Relaxed point defects in MgSc8S14Se2H6 (C2)

Each is one defect in a periodic cell, named by the atoms that it adds and removes. Nearby atoms may have rearranged, and its site needn't be the most stable one. Unless it was free, the lattice is the bulk crystal's, which may come from another functional.

H in place of one Sc atom (H13Mg2S28Sc15Se4, charge -2), relaxed in r2SCAN:
62
Lattice="0 10.5951 0 10.9872 0 -0.029 -0.1439 0 -10.9883" pbc="T T T"
Mg -0.11 0.206 -10.957
S 4.205 1.434 -9.784
Sc 9.584 4.129 -9.754
S 9.716 6.759 -9.786
S 6.636 9.573 -9.814
S 1.126 4.226 -9.671
Sc 4.146 9.399 -9.718
S 9.437 1.566 -9.563
Sc 6.855 1.476 -9.525
Se 6.874 4.149 -9.544
S 3.947 6.839 -9.492
Se 1.399 9.437 -9.452
Sc 1.393 6.739 -9.433
H 3.552 2.306 -8.991
H 9.015 7.571 -8.97
H 6.715 6.977 -8.109
H 1.933 2.285 -7.246
S 9.351 4.039 -7.092
Sc 9.419 1.379 -6.996
S 6.952 1.533 -7.045
S 3.86 9.296 -7.027
S 1.425 6.813 -6.947
S 4.105 4.092 -6.753
Sc 3.986 6.59 -6.847
S 6.598 6.714 -6.796
S 9.665 9.504 -6.787
Sc 6.633 4.082 -6.737
Sc 1.194 9.313 -6.722
S 1.115 1.41 -6.628
H 10.247 4.796 -6.432
H 4.698 9.929 -6.185
S 9.671 1.47 -4.354
H 0.546 4.832 -4.39
H 6.764 0.185 -4.261
S 6.708 4.093 -4.301
H 8.461 6.326 -4.279
S 4.079 6.725 -4.267
Sc 9.508 9.405 -4.256
Sc 4.285 4.098 -4.205
H 2.743 6.862 -4.177
S 1.07 9.539 -4.199
S 9.703 6.812 -4.052
Sc 1.398 1.412 -3.986
S 3.86 1.549 -3.986
S 6.9 9.461 -4.036
H 8.731 2.353 -3.93
S 1.503 4.041 -3.866
H 7.176 2.354 -2.088
H 2.099 7.562 -1.757
Sc 4.017 1.438 -1.501
Sc 9.439 6.794 -1.46
S 6.99 6.887 -1.5
Se 9.496 9.467 -1.509
S 1.442 1.569 -1.413
Se 4.031 4.132 -1.444
Sc 6.756 9.357 -1.389
S 9.797 4.295 -1.256
S 6.661 1.436 -1.244
Sc 1.337 4.138 -1.192
S 4.213 9.53 -1.223
S 1.205 6.762 -1.141
Mg 5.562 5.605 -0.054
